Relaxed structures from a DFT study of these cases:
- an O vacancy with added 2 Cl near the interface of amorphous SiO2 on amorphous InGaZnO4
- an O vacancy near the interface of amorphous SiO2 on amorphous InGaZnO4

They can include metastable forms and reference structures, such as a clean host or a free molecule. Learned potentials proposed many of the starting structures, and made any amorphous part.

A periodic cell (Cl2Ga20In20O149Si35Zn20), relaxed in r2SCAN:
246
Lattice="11 0 0 0 11 0 0 0 26.3236" pbc="T T T"
O 6.863 4.545 0.027
Si 9.306 10.081 0.097
O 4.716 10.297 0.107
O 7.613 9.979 0.169
O 9.755 0.56 0.392
O 6.707 1.902 0.425
O 1.546 7.492 0.532
Zn 8.829 2.143 0.641
O 4.614 3.775 0.583
Zn 0.465 5.8 0.577
Ga 6.266 0.164 0.717
O 2.141 2.518 0.728
O 2.052 10.435 0.811
In 5.409 5.811 0.955
O 9.568 6.035 1.022
O 6.685 7.457 1.171
O 9.996 9.064 1.183
Ga 0.913 8.773 1.898
Zn 2.989 3.912 1.972
In 8.673 7.578 1.955
In 1.876 1.037 2.196
O 9.037 3.273 2.174
O 1.07 4.775 2.198
O 6.054 10.825 2.482
O 4.291 5.454 2.686
Zn 4.597 9.433 2.664
O 2.677 8.509 2.83
Ga 10.672 3.678 2.866
O 5.988 2.923 3.131
O 10.928 7.534 3.098
O 0.717 10.301 3.146
O 0.442 2.081 3.317
O 3.5 10.975 3.301
O 3.138 2.571 3.419
Zn 7.851 2.574 3.495
Zn 3.651 7.05 3.729
O 8.165 8.602 3.692
Ga 5.561 4.581 3.789
O 7.023 5.704 3.919
Zn 0.797 5.968 3.892
Zn 7.399 10.346 3.854
In 5.027 1.271 3.959
O 8.563 0.875 4.211
O 5.116 8.283 4.21
Ga 2.239 9.898 4.155
O 10.331 4.622 4.482
In 10.648 0.666 4.642
Zn 6.821 7.482 4.845
In 9.961 8.245 4.822
O 2.404 6.225 4.932
Ga 2.555 2.278 5.155
O 6.138 10.954 5.24
O 1.772 0.616 5.375
O 4.766 4.687 5.449
In 8.369 5.027 5.441
O 7.311 3.198 5.486
O 2.648 9.069 5.712
O 10.581 9.914 5.785
O 4.282 2.008 5.874
O 8.595 7.045 5.903
Zn 4.996 9.398 5.911
O 0.188 7.081 6.142
O 1.863 3.646 6.202
In 7.96 1.311 6.314
O 10.145 1.951 6.266
Zn 10.887 3.755 6.277
Ga 3.134 5.043 6.263
Ga 1.894 7.595 6.525
Ga 5.628 3.543 6.677
O 6.21 8.013 6.835
O 9.501 4.852 7.302
In 1.988 10.573 7.254
O 8.143 10.571 7.438
O 6.163 1.879 7.529
O 6.686 4.929 7.502
O 2.941 6.402 7.463
Ga 10.005 6.716 7.546
O 4.233 10.246 7.513
Ga 4.503 1.063 7.61
Zn 10.018 9.924 7.654
Ga 7.489 8.894 7.822
O 4.044 3.98 7.924
O 2.747 1.384 8.126
Zn 5.754 6.62 8.185
O 1.593 8.697 8.201
Zn 10.414 1.775 8.291
O 9.189 8.221 8.32
O 8.528 2.291 8.367
O 0.307 0.085 8.453
Ga 2.454 3.12 8.541
Ga 7.992 4.08 8.564
O 0.616 3.344 8.763
O 0.323 6.281 8.868
Ga 6.851 1.493 9.29
O 4.396 7.735 9.277
In 2.284 7.039 9.418
O 6.787 9.1 9.53
O 5.047 0.824 9.609
Ga 10.789 4.736 9.679
In 4.71 9.743 9.671
O 6.655 3.312 9.868
Zn 4.913 4.242 9.851
O 8.958 4.867 9.943
Zn 0.992 9.745 9.974
O 6.341 6.047 10.13
O 3.19 3.158 10.328
O 7.808 0.678 10.623
O 2.807 10.298 10.61
O 3.54 5.768 10.665
In 8.391 9.614 10.739
O 10.357 10.271 10.873
Ga 4.936 7.032 10.959
In 3.321 1.232 11.08
Ga 7.894 5.779 11.235
O 1.452 8.058 11.177
O 0.554 5 11.34
O 9.852 2.493 11.511
Zn 2.414 4.417 11.6
In 7.787 2.574 11.668
O 9.005 7.204 11.678
Ga 10.627 0.852 11.802
O 4.67 8.815 11.844
O 1.342 1.514 11.992
O 5.851 2.095 12.245
In 0.119 6.893 12.331
O 7.725 4.459 12.557
O 7.587 9.46 12.644
Zn 10.724 3.805 12.73
In 2.72 8.941 12.737
Cl 6.072 6.774 12.897
O 3.697 1.101 13.191
Cl 4.408 4.48 13.168
O 9.938 0.026 13.415
O 2.204 6.748 13.463
Zn 8.555 7.982 13.499
Ga 5.832 9.116 13.489
Si 5.269 1.409 13.585
O 1.825 4.109 13.609
Zn 7.941 0.12 13.677
O 10.22 5.498 13.72
O 10.46 8.378 13.717
O 1.4 10.194 13.822
O 5.999 10.967 13.819
In 1.842 1.772 14.027
O 8.208 2.038 14.105
Si 2.694 5.375 14.148
O 10.846 2.541 14.239
Si 10.851 9.879 14.173
In 6.796 3.871 14.422
O 4.141 9.068 14.51
O 5.505 2.354 14.856
O 7.116 8.207 14.875
Si 9.483 2.436 15.053
Si 9.836 5.385 15.276
O 9.003 3.965 15.498
O 6.452 5.56 15.452
O 3.212 5.523 15.656
O 10.376 10.024 15.73
O 8.871 6.579 15.775
Si 7.25 6.887 15.841
O 2.223 1.882 15.975
Si 4.114 9.551 16.086
O 0.187 5.341 16.154
O 9.684 1.504 16.347
O 5.366 10.528 16.347
O 2.783 10.353 16.541
O 7.902 10.68 16.581
Si 9.494 10.934 16.731
O 4.452 3.637 17.071
Si 3.577 4.979 17.15
O 4.321 8.294 17.07
Si 2.517 0.855 17.152
Si 6.505 0.088 17.314
O 6.771 7.277 17.333
O 6.339 1.694 17.496
Si 0.616 5.333 17.707
O 2.121 4.75 17.849
Si 4.969 2.422 17.996
O 4.465 5.991 18.05
Si 5.292 7.378 17.978
O 3.803 1.306 18.053
O 1.28 0.827 18.192
O 0.578 6.869 18.242
O 9.955 10.649 18.242
O 10.555 4.445 18.545
O 6.418 10.427 18.791
Si 10.961 0.618 19.07
O 10.108 1.968 19.326
O 5.63 7.994 19.448
O 5.311 3.019 19.466
O 2.565 8.032 19.596
Si 1.112 7.314 19.694
Si 10.331 3.476 19.82
Si 5.797 9.535 19.973
O 0.112 8.35 20.436
O 4.269 9.904 20.394
O 3.109 4.008 20.499
O 0.356 10.975 20.484
O 1.267 5.98 20.583
O 0.647 3.456 20.746
Si 4.683 3.791 20.72
O 9.077 4 20.719
O 5.305 5.278 20.914
Si 3.284 8.722 20.885
Si 1.743 4.549 21.137
Si 0.578 9.632 21.332
O 6.66 9.728 21.315
O 3.999 7.549 21.756
O 2.123 9.417 21.764
O 4.914 2.935 22.068
Si 5.008 6.338 22.1
Si 8.782 3.901 22.307
O 6.447 6.942 22.461
O 7.5 2.968 22.571
O 1.885 4.729 22.729
O 10.767 9.761 22.698
Si 6.699 10.318 22.837
O 8.868 7.989 22.859
O 6.024 0.783 22.954
Si 6.066 2.382 23.049
O 10.124 3.378 23.034
O 8.498 5.359 23.008
O 8.283 10.555 23.14
Si 7.829 6.828 23.243
O 4.372 5.501 23.361
Si 9.393 9.425 23.425
Si 2.91 5.036 23.925
O 6.029 9.319 23.89
O 5.739 2.879 24.556
Si 10.546 3.417 24.602
O 0.714 2.327 24.833
O 2.953 3.664 24.793
O 2.376 6.323 24.767
O 7.573 6.876 24.854
O 9.684 9.381 25.005
O 2.972 0.906 25.137
O 2.826 9.074 25.09
O 10.892 4.911 25.184
Si 2.224 2.349 25.439
O 9.114 3.16 25.36
In 8.7 5.248 25.694
Si 2.755 7.569 25.735
In 6.202 8.424 25.68
Si 3.126 10.463 25.915
Si 5.922 3.217 26.125
O 4.309 7.289 26.225

A periodic cell (Cl2Ga20In20O149Si35Zn20), relaxed in r2SCAN:
246
Lattice="11 0 0 0 11 0 0 0 26.3236" pbc="T T T"
O 6.868 4.547 0.017
Si 9.323 10.08 0.088
O 4.752 10.296 0.094
O 7.628 9.976 0.15
O 9.77 0.554 0.406
O 6.734 1.899 0.475
O 1.551 7.492 0.532
O 4.639 3.759 0.625
Zn 0.463 5.796 0.583
Ga 6.297 0.156 0.74
Zn 8.846 2.134 0.678
O 2.168 2.498 0.749
O 2.09 10.427 0.818
In 5.426 5.815 0.962
O 9.561 6.038 1.004
O 6.668 7.485 1.182
O 10.009 9.052 1.165
In 8.668 7.584 1.933
Ga 0.937 8.754 1.9
Zn 3.015 3.896 1.985
In 1.914 1.016 2.214
O 9.057 3.26 2.211
O 1.095 4.755 2.183
O 6.094 10.79 2.5
O 4.322 5.434 2.696
Zn 4.645 9.393 2.683
O 2.722 8.48 2.83
Ga 10.716 3.641 2.855
O 10.964 7.508 3.08
O 0.755 10.274 3.144
O 6.031 2.881 3.162
O 0.463 2.041 3.32
O 3.543 10.95 3.301
O 3.173 2.557 3.441
Zn 7.888 2.52 3.523
Zn 3.691 7.024 3.743
O 8.2 8.581 3.694
Ga 5.586 4.544 3.789
O 7.052 5.667 3.895
Zn 0.832 5.947 3.888
Zn 7.433 10.317 3.888
In 5.065 1.232 3.982
Ga 2.279 9.87 4.147
O 8.598 0.842 4.248
O 5.165 8.245 4.226
O 10.397 4.578 4.469
In 10.684 0.637 4.671
In 10.001 8.222 4.806
O 2.441 6.18 4.929
Zn 6.861 7.439 4.857
Ga 2.619 2.259 5.181
O 6.171 10.921 5.274
O 1.82 0.603 5.373
In 8.438 4.982 5.356
O 7.342 3.174 5.544
O 4.805 4.645 5.451
O 2.733 9.049 5.698
O 10.71 9.857 5.771
O 4.342 1.969 5.903
O 8.635 6.998 5.868
Zn 5.036 9.35 5.936
O 0.237 7.043 6.105
O 1.907 3.612 6.243
O 10.161 1.9 6.309
Zn 10.928 3.69 6.272
Ga 3.187 5.024 6.282
In 7.975 1.275 6.368
Ga 1.944 7.571 6.493
Ga 5.664 3.519 6.7
O 6.253 7.973 6.862
O 9.519 4.777 7.208
In 2.059 10.542 7.232
O 3.094 6.451 7.42
O 8.281 10.487 7.357
Ga 10.043 6.63 7.5
O 6.211 1.875 7.621
O 6.652 4.922 7.588
Zn 10.141 9.826 7.645
O 4.304 10.205 7.559
Ga 4.579 1.025 7.654
Ga 7.572 8.851 7.796
O 4.042 3.95 7.909
O 2.813 1.325 8.14
Zn 5.71 6.619 8.229
O 1.623 8.676 8.163
Zn 10.428 1.705 8.332
O 9.257 8.142 8.29
O 0.391 0.047 8.441
O 8.541 2.228 8.464
Ga 2.457 3.061 8.499
Ga 8.015 4.043 8.54
O 0.442 6.176 8.738
O 0.626 3.275 8.769
In 2.31 7.029 9.364
O 4.413 7.715 9.372
Ga 6.902 1.514 9.47
O 6.879 9.173 9.488
Ga 10.839 4.709 9.641
O 5.102 0.794 9.672
O 9.018 5.058 9.709
In 4.811 9.704 9.692
Zn 4.873 4.155 9.83
O 6.671 3.37 9.916
Zn 1.053 9.787 10.004
O 3.188 3.104 10.288
O 6.379 6.179 10.302
O 3.498 5.661 10.558
In 8.474 9.57 10.747
O 2.946 10.24 10.764
O 10.374 10.39 10.791
O 7.72 0.706 10.935
In 3.384 1.235 11.133
Ga 8.054 5.932 11.058
Ga 4.857 6.901 11.064
O 1.475 8.081 11.102
O 9.7 2.574 11.345
O 0.499 5.039 11.339
Zn 2.335 4.355 11.512
O 9.072 7.405 11.524
Ga 10.589 1.011 11.71
O 1.338 1.594 11.897
In 7.6 2.829 11.876
O 4.78 8.547 11.992
O 5.613 2.314 12.228
In 0.178 6.979 12.328
O 8.165 4.733 12.414
Zn 10.186 4.059 12.544
O 7.535 9.43 12.606
In 2.728 8.997 12.711
Cl 4.922 5.601 13.105
Zn 7.891 0.257 13.192
O 9.937 0.149 13.31
O 3.621 1.161 13.264
O 2.204 6.872 13.44
Zn 8.516 7.947 13.436
O 2.397 4.167 13.454
Ga 5.791 9.216 13.49
Si 5.189 1.551 13.595
O 10.374 8.466 13.625
O 5.962 0.097 13.676
O 1.356 10.198 13.746
O 10.339 5.657 13.753
In 1.802 2.039 13.924
O 8.147 2.067 13.964
O 10.801 2.774 14.019
Si 2.965 5.574 14.016
Si 10.798 9.965 14.069
O 6.784 7.877 14.421
O 4.075 9.159 14.486
Si 9.454 2.5 14.838
O 5.379 2.444 14.896
Si 9.74 5.457 15.226
O 8.952 4.003 15.344
O 6.24 5.46 15.43
O 3.292 5.564 15.583
O 8.66 6.622 15.569
Si 7.016 6.81 15.645
O 10.281 10.083 15.622
O 2.097 2.03 15.906
In 6.684 3.568 15.942
O 9.645 1.574 16.149
Si 3.969 9.633 16.052
O 10.997 5.425 16.225
O 5.288 10.528 16.308
O 2.651 10.482 16.434
O 7.81 10.786 16.519
Si 9.415 0.024 16.602
O 6.569 7.52 17.028
Si 2.35 0.966 17.055
O 4.434 3.678 17.145
Si 3.553 5.049 17.098
O 4.084 8.404 17.093
Si 6.418 0.097 17.273
O 6.153 1.71 17.447
O 2.09 4.814 17.748
Si 0.554 5.349 17.721
Si 5.184 7.495 17.864
O 3.615 1.339 18.028
O 4.439 6.069 17.978
O 1.107 0.949 18.078
Si 4.799 2.403 18.088
Cl 7.563 4.289 18.051
O 9.838 10.734 18.128
O 0.52 6.865 18.3
O 10.622 4.394 18.611
O 6.345 10.504 18.773
Si 10.848 0.642 19.01
O 5.633 8.041 19.333
O 9.993 1.956 19.403
O 5.164 2.868 19.578
O 2.522 7.976 19.645
Si 1.062 7.273 19.754
Si 10.284 3.46 19.875
Si 5.756 9.554 19.936
O 4.224 9.891 20.364
O 0.34 10.913 20.352
O 3.037 3.984 20.523
O 0.067 8.309 20.494
O 1.199 5.935 20.638
O 0.594 3.39 20.821
Si 4.602 3.762 20.785
O 9.07 4.048 20.79
O 5.234 5.252 20.905
Si 3.252 8.715 20.896
Si 1.676 4.504 21.19
Si 0.545 9.639 21.302
O 6.622 9.729 21.279
O 4.019 7.57 21.76
O 2.089 9.432 21.758
Si 4.996 6.328 22.094
O 4.852 2.961 22.16
Si 8.763 3.902 22.365
O 6.462 6.89 22.426
O 7.459 2.989 22.602
O 10.716 9.839 22.648
O 1.865 4.691 22.774
Si 6.659 10.308 22.811
O 5.99 0.778 22.922
O 8.863 7.992 22.864
Si 6.036 2.374 23.082
O 10.097 3.345 23.08
O 8.504 5.354 23.108
O 8.236 10.548 23.132
Si 7.819 6.837 23.26
O 4.358 5.512 23.367
Si 9.373 9.446 23.408
Si 2.906 5.032 23.946
O 5.994 9.294 23.853
O 5.736 2.821 24.607
Si 10.555 3.403 24.637
O 2.973 3.672 24.833
O 2.368 6.329 24.767
O 0.736 2.324 24.856
O 7.544 6.908 24.865
O 9.702 9.411 24.981
O 2.995 0.906 25.141
O 2.847 9.073 25.091
O 10.905 4.906 25.191
O 9.131 3.156 25.41
Si 2.245 2.345 25.459
In 8.701 5.254 25.667
Si 2.761 7.569 25.737
In 6.178 8.446 25.675
Si 3.154 10.462 25.916
Si 5.94 3.202 26.161
O 4.311 7.277 26.225

A periodic cell (Cl2Ga20In20O149Si35Zn20, charge +1, net moment 1 μB), relaxed in r2SCAN:
246
Lattice="11 0 0 0 11 0 0 0 26.3236" pbc="T T T"
O 6.862 4.55 0.023
Si 9.316 10.094 0.096
O 7.62 9.987 0.164
O 4.709 10.287 0.184
O 9.764 0.562 0.446
O 6.724 1.911 0.498
O 1.552 7.491 0.548
O 4.631 3.773 0.64
Zn 0.467 5.801 0.578
Ga 6.287 0.167 0.742
Zn 8.836 2.144 0.696
O 2.138 2.511 0.76
O 2.03 10.417 0.829
In 5.431 5.825 0.959
O 9.569 6.036 1.03
O 6.692 7.483 1.198
O 10.008 9.058 1.167
Ga 0.921 8.791 1.886
Zn 3.018 3.914 1.971
In 8.688 7.59 1.963
In 1.871 1.035 2.211
O 9.076 3.273 2.228
O 1.103 4.784 2.208
O 6.091 10.839 2.512
Zn 4.606 9.446 2.61
O 4.329 5.476 2.706
O 2.678 8.511 2.838
Ga 10.72 3.679 2.883
O 10.94 7.546 3.106
O 6.051 2.946 3.182
O 0.722 10.313 3.166
O 3.515 10.984 3.281
O 0.497 2.102 3.397
O 3.198 2.587 3.425
Zn 7.896 2.559 3.537
Zn 3.681 7.068 3.721
O 8.211 8.611 3.732
Ga 5.594 4.605 3.8
In 5.044 1.284 3.938
O 7.061 5.736 3.941
Zn 0.836 5.989 3.876
Zn 7.422 10.353 3.887
Ga 2.263 9.903 4.146
O 5.144 8.315 4.169
O 8.601 0.873 4.254
O 10.379 4.635 4.494
In 10.68 0.663 4.696
Zn 6.838 7.514 4.825
In 10.021 8.272 4.843
O 2.433 6.239 4.95
Ga 2.595 2.291 5.145
O 6.152 10.999 5.265
O 1.824 0.633 5.381
In 8.438 5.059 5.39
O 4.8 4.706 5.459
O 7.348 3.234 5.574
O 2.75 9.094 5.702
O 10.781 9.884 5.821
O 4.33 2.019 5.888
Zn 5.011 9.423 5.873
O 8.666 7.079 5.979
O 1.873 3.646 6.191
O 0.263 7.099 6.167
O 10.135 1.918 6.34
Zn 10.897 3.709 6.275
Ga 3.157 5.026 6.264
In 7.943 1.298 6.351
Ga 1.992 7.602 6.489
Ga 5.649 3.537 6.672
O 6.215 8.012 6.786
O 8.281 10.439 7.207
In 2.033 10.565 7.229
O 9.495 4.822 7.254
O 3.227 6.497 7.399
Ga 10.039 6.691 7.527
Ga 4.583 1.031 7.6
O 6.186 1.919 7.621
O 6.563 4.954 7.629
O 4.329 10.214 7.557
Zn 10.11 9.89 7.664
Ga 7.54 8.85 7.754
O 3.977 3.966 7.896
Zn 5.383 6.631 7.936
O 2.837 1.309 8.15
O 1.684 8.691 8.192
Zn 10.398 1.724 8.356
O 9.232 8.186 8.427
O 0.384 0.07 8.479
O 8.495 2.254 8.472
Ga 2.45 3.029 8.531
Ga 7.976 4.097 8.542
O 0.623 3.282 8.742
O 0.458 6.212 8.762
In 2.344 7.042 9.383
O 4.461 7.704 9.376
Ga 6.9 1.593 9.461
O 6.929 9.295 9.451
Ga 10.857 4.721 9.611
O 5.181 0.782 9.702
In 4.843 9.705 9.671
Zn 4.841 4.192 9.773
O 9.034 4.979 9.765
O 6.625 3.417 9.968
Zn 1.111 9.761 10.004
O 3.196 3.065 10.299
O 6.465 6.202 10.448
O 3.517 5.645 10.542
In 8.632 9.11 10.632
O 2.99 10.233 10.765
O 10.37 10.232 10.772
O 7.799 0.95 11.031
Ga 8.087 5.822 11.133
Ga 4.904 6.879 11.062
O 1.512 8.036 11.144
In 3.478 1.22 11.19
O 9.658 2.333 11.284
O 0.489 4.912 11.343
Zn 2.364 4.317 11.519
O 9.183 7.242 11.577
Ga 10.636 0.819 11.722
O 1.347 1.504 11.896
In 7.372 2.859 12.008
O 4.777 8.5 12.001
O 5.424 2.197 12.245
In 0.274 6.868 12.404
Zn 10.191 3.927 12.515
O 8.249 4.608 12.473
O 7.569 9.326 12.459
In 2.76 8.984 12.732
Zn 7.935 0.155 13.049
Cl 4.916 5.507 13.093
O 9.947 0.026 13.313
O 3.589 0.966 13.366
O 2.401 4.074 13.455
O 2.231 6.781 13.459
Zn 8.56 7.927 13.467
Ga 5.819 9.134 13.466
O 6.012 0.002 13.627
Si 5.148 1.407 13.659
O 10.418 8.365 13.663
O 10.38 5.527 13.758
O 1.36 10.138 13.778
In 1.781 1.94 13.937
O 8.13 1.967 13.9
O 10.759 2.663 13.95
Si 2.98 5.475 14.032
Si 10.811 9.87 14.112
O 6.83 7.834 14.403
O 4.101 9.096 14.495
Si 9.413 2.41 14.798
O 5.433 2.351 14.897
Si 9.749 5.355 15.224
O 8.935 3.91 15.325
O 6.263 5.399 15.391
O 8.679 6.543 15.535
O 3.308 5.481 15.593
Si 7.038 6.746 15.63
O 10.265 9.993 15.648
O 2.092 1.984 15.911
In 6.646 3.525 16.02
O 9.634 1.491 16.104
Si 3.98 9.591 16.057
O 10.989 5.326 16.239
O 5.278 10.523 16.293
O 2.652 10.432 16.43
O 7.796 10.732 16.532
Si 9.4 10.958 16.611
O 6.584 7.457 17.006
Si 2.341 0.912 17.058
Si 3.554 4.998 17.121
O 4.116 8.374 17.107
O 4.442 3.624 17.159
Si 6.407 0.057 17.284
O 6.148 1.674 17.478
Si 0.547 5.287 17.738
O 2.093 4.774 17.767
Si 5.21 7.447 17.867
O 3.6 1.29 18.038
O 4.456 6.024 17.974
O 1.087 0.9 18.062
Si 4.783 2.35 18.122
Cl 7.571 4.285 18.076
O 9.822 10.694 18.139
O 0.491 6.807 18.3
O 10.63 4.325 18.631
O 6.32 10.457 18.776
Si 10.842 0.597 19.017
O 5.665 7.989 19.333
O 9.991 1.906 19.425
O 5.14 2.831 19.605
O 2.493 7.91 19.644
Si 1.023 7.226 19.757
Si 10.29 3.407 19.906
Si 5.741 9.504 19.942
O 4.199 9.823 20.337
O 0.36 10.869 20.346
O 3.033 4 20.536
O 0.038 8.276 20.49
O 1.139 5.893 20.652
Si 4.59 3.741 20.809
O 9.069 4.006 20.802
O 0.601 3.34 20.852
O 5.261 5.214 20.928
Si 3.23 8.654 20.887
Si 1.659 4.481 21.21
Si 0.535 9.597 21.303
O 6.586 9.703 21.295
O 4.01 7.52 21.75
O 2.075 9.368 21.761
Si 5.001 6.298 22.105
O 4.819 2.939 22.185
Si 8.749 3.885 22.376
O 6.454 6.888 22.448
O 7.434 2.988 22.619
O 10.707 9.825 22.646
O 1.858 4.685 22.793
Si 6.64 10.297 22.82
O 5.975 0.768 22.931
O 8.859 7.984 22.88
Si 6.017 2.362 23.098
O 10.08 3.328 23.097
O 8.502 5.344 23.106
O 8.22 10.537 23.125
Si 7.819 6.824 23.267
O 4.36 5.491 23.384
Si 9.364 9.444 23.41
O 5.975 9.303 23.886
Si 2.905 5.019 23.96
O 5.717 2.804 24.627
Si 10.544 3.396 24.648
O 2.967 3.66 24.847
O 2.377 6.315 24.793
O 0.722 2.313 24.866
O 7.55 6.897 24.876
O 9.692 9.435 24.985
O 2.839 9.07 25.111
O 2.985 0.898 25.179
O 10.9 4.899 25.203
O 9.121 3.158 25.429
Si 2.229 2.341 25.47
In 8.704 5.256 25.689
In 6.201 8.434 25.687
Si 2.762 7.564 25.752
Si 3.125 10.453 25.946
Si 5.929 3.207 26.172
O 4.316 7.29 26.245

A periodic cell (Cl2Ga20In20O149Si35Zn20, charge +1, net moment 1 μB), relaxed in r2SCAN:
246
Lattice="11 0 0 0 11 0 0 0 26.3236" pbc="T T T"
O 6.86 4.547 0.045
Si 9.314 10.107 0.086
O 7.616 9.99 0.168
O 4.663 10.301 0.26
O 9.752 0.575 0.452
O 6.708 1.912 0.469
O 4.615 3.78 0.622
Zn 0.471 5.813 0.591
O 1.563 7.489 0.561
Ga 6.273 0.169 0.745
Zn 8.827 2.162 0.677
O 2.102 2.54 0.771
O 1.979 10.432 0.842
In 5.425 5.824 0.962
O 9.582 6.039 1.074
O 6.73 7.453 1.184
O 10.011 9.067 1.152
Ga 0.905 8.834 1.885
Zn 3.001 3.946 1.971
In 8.708 7.607 2
In 1.823 1.067 2.225
O 9.084 3.282 2.221
O 1.079 4.814 2.248
O 6.069 10.89 2.524
Zn 4.551 9.514 2.599
O 4.312 5.511 2.704
Ga 10.694 3.719 2.936
O 2.622 8.56 2.859
O 10.892 7.595 3.135
O 6.03 3 3.188
O 0.681 10.374 3.178
O 3.464 0.029 3.308
O 3.18 2.636 3.428
O 0.51 2.167 3.48
Zn 7.872 2.604 3.521
Zn 3.645 7.113 3.711
O 8.177 8.652 3.748
Ga 5.583 4.661 3.812
In 5.008 1.337 3.938
Zn 0.793 6.036 3.891
Zn 7.386 10.399 3.913
O 7.054 5.784 3.969
O 5.1 8.37 4.159
Ga 2.208 9.944 4.182
O 8.573 0.926 4.254
O 10.334 4.674 4.558
In 10.642 0.705 4.734
Zn 6.785 7.563 4.83
O 2.4 6.289 4.942
In 9.963 8.31 4.882
Ga 2.533 2.345 5.129
O 6.1 0.053 5.271
O 1.795 0.679 5.417
O 4.79 4.796 5.47
In 8.389 5.117 5.477
O 7.309 3.292 5.586
O 2.7 9.112 5.731
O 10.822 9.9 5.823
O 4.279 2.1 5.877
Zn 4.943 9.463 5.877
O 8.615 7.132 6.04
O 0.18 7.103 6.2
In 7.893 1.365 6.347
O 1.865 3.686 6.257
Ga 3.143 5.11 6.261
O 10.073 1.994 6.358
Zn 10.862 3.784 6.358
Ga 1.889 7.644 6.514
Ga 5.627 3.62 6.688
O 6.189 8.082 6.788
O 8.325 10.457 7.002
In 2.003 10.616 7.266
O 9.432 4.891 7.393
O 2.908 6.449 7.482
O 4.253 10.327 7.526
Ga 4.494 1.145 7.562
O 6.151 1.958 7.613
O 6.629 5.005 7.621
Ga 9.991 6.765 7.606
Ga 7.501 8.996 7.692
Zn 10.094 9.951 7.651
O 4.014 4.021 7.876
O 2.753 1.421 8.176
Zn 5.777 6.716 8.188
O 1.573 8.743 8.216
Zn 10.352 1.793 8.366
Ga 2.372 3.18 8.402
O 0.328 0.15 8.476
O 9.151 8.276 8.462
O 8.448 2.265 8.568
Ga 7.974 4.126 8.609
O 0.538 3.41 8.683
O 0.286 6.348 8.954
O 4.463 7.82 9.241
In 2.327 7.118 9.421
O 6.907 9.549 9.356
Ga 6.737 1.64 9.475
In 4.799 9.829 9.641
O 5.001 0.93 9.67
Ga 10.794 4.763 9.724
Zn 4.789 4.251 9.754
O 6.575 3.491 9.955
Zn 0.956 9.742 9.958
O 8.955 4.783 10.071
O 3.059 3.24 10.228
O 6.631 6.563 10.217
O 3.697 5.805 10.54
O 2.794 10.323 10.54
In 8.541 8.99 10.578
O 10.23 10.248 10.717
In 3.198 1.309 10.909
O 7.612 0.894 11.01
Ga 5.004 7.146 10.961
O 1.56 8.104 11.246
O 0.626 4.986 11.35
Ga 7.959 5.859 11.294
O 9.971 2.504 11.44
Zn 2.503 4.584 11.536
Ga 10.595 0.79 11.703
In 7.963 2.882 11.699
O 9.191 7.187 11.67
O 4.782 8.959 11.727
O 1.328 1.371 11.943
O 5.974 2.019 12.199
In 0.325 6.843 12.45
O 7.581 9.227 12.433
In 2.841 9.371 12.57
O 7.621 4.651 12.651
Zn 10.944 3.7 12.769
Zn 7.927 0.122 12.999
O 3.752 0.891 13.013
Cl 4.398 4.177 12.993
Cl 5.545 6.729 13.089
O 9.894 10.946 13.273
O 2.238 6.38 13.368
Ga 5.881 9.017 13.445
Si 5.295 1.243 13.503
Zn 8.652 7.999 13.542
O 1.844 3.804 13.647
O 10.285 5.403 13.701
O 10.549 8.359 13.721
O 6.123 10.868 13.702
O 1.378 10.29 13.839
O 8.188 2.058 13.914
In 1.854 1.574 14
Si 2.713 5.072 14.138
Si 10.827 9.897 14.139
O 10.83 2.352 14.227
O 4.111 9.158 14.418
In 6.768 3.785 14.499
O 5.46 2.234 14.746
O 7.15 8.11 14.792
Si 9.423 2.34 14.964
Si 9.848 5.287 15.247
O 8.983 3.883 15.43
O 6.439 5.489 15.474
O 3.302 5.312 15.593
O 8.882 6.497 15.714
O 10.31 10.034 15.665
Si 7.264 6.818 15.809
O 2.422 1.826 15.887
Si 4.098 9.537 16.027
O 0.175 5.216 16.155
O 9.474 1.442 16.289
O 5.346 10.522 16.292
O 2.77 10.3 16.557
O 7.856 10.505 16.708
Si 9.419 10.876 16.72
O 4.344 8.235 16.942
Si 2.56 0.832 17.123
O 4.517 3.568 17.106
Si 3.615 4.891 17.139
Si 6.46 0.025 17.33
O 6.784 7.26 17.285
O 6.347 1.643 17.485
Si 0.622 5.226 17.707
O 2.148 4.689 17.814
Si 5.291 7.353 17.915
Si 4.991 2.352 18.047
O 4.476 5.96 17.992
O 1.248 0.925 18.058
O 3.812 1.248 18.087
O 0.541 6.762 18.233
O 10.008 10.607 18.188
O 10.6 4.311 18.558
O 6.264 10.43 18.821
Si 0.013 0.572 19.012
O 10.12 1.866 19.391
O 5.58 7.972 19.392
O 5.316 2.944 19.52
O 2.504 7.928 19.605
Si 1.041 7.228 19.693
Si 10.359 3.38 19.861
Si 5.692 9.493 19.987
O 0.543 10.863 20.347
O 0.036 8.278 20.41
O 4.161 9.816 20.422
O 3.122 4.038 20.498
O 1.176 5.904 20.603
Si 4.685 3.759 20.75
O 9.096 3.925 20.735
O 0.676 3.368 20.792
Si 3.215 8.603 20.908
O 5.362 5.221 20.951
Si 1.738 4.507 21.162
Si 0.549 9.561 21.283
O 6.553 9.685 21.336
O 3.983 7.449 21.747
O 2.042 9.233 21.821
O 4.868 2.92 22.114
Si 5.028 6.284 22.125
Si 8.768 3.869 22.318
O 6.442 6.945 22.494
O 7.471 2.954 22.595
O 10.664 9.846 22.578
O 1.908 4.707 22.75
O 8.873 7.986 22.876
Si 6.613 10.295 22.851
O 5.963 0.769 22.967
O 8.498 5.347 22.978
Si 6.036 2.366 23.076
O 10.105 3.357 23.069
O 8.194 10.531 23.146
Si 7.845 6.81 23.242
O 4.399 5.462 23.401
Si 9.358 9.454 23.396
O 5.941 9.326 23.938
Si 2.925 5.022 23.95
O 5.725 2.855 24.592
Si 10.536 3.417 24.631
O 2.946 3.662 24.841
O 2.398 6.321 24.786
O 0.703 2.325 24.867
O 7.602 6.861 24.859
O 9.705 9.464 24.971
O 2.829 9.081 25.136
O 2.965 0.908 25.211
O 10.889 4.915 25.209
O 9.107 3.173 25.401
Si 2.207 2.353 25.479
In 8.709 5.258 25.743
In 6.245 8.4 25.688
Si 2.768 7.566 25.758
Si 3.098 10.461 25.977
Si 5.917 3.217 26.152
O 4.327 7.299 26.25
